Relaxed crystal structures

CdSc2O4 (Pnma), relaxed in r2SCAN:
{"group": "Pnma", "cell": {"a": 9.46, "b": 3.13, "c": 11.039}, "sites": [["Cd", "4c", 0.245, 0.25, 0.1497], ["Sc", "4c", 0.0668, 0.25, 0.3839], ["Sc", "4c", 0.0843, 0.25, 0.8929], ["O", "4c", 0.0814, 0.25, 0.5739], ["O", "4c", 0.2953, 0.25, 0.828], ["O", "4c", 0.3777, 0.25, 0.5251], ["O", "4c", 0.4721, 0.25, 0.2843]]}
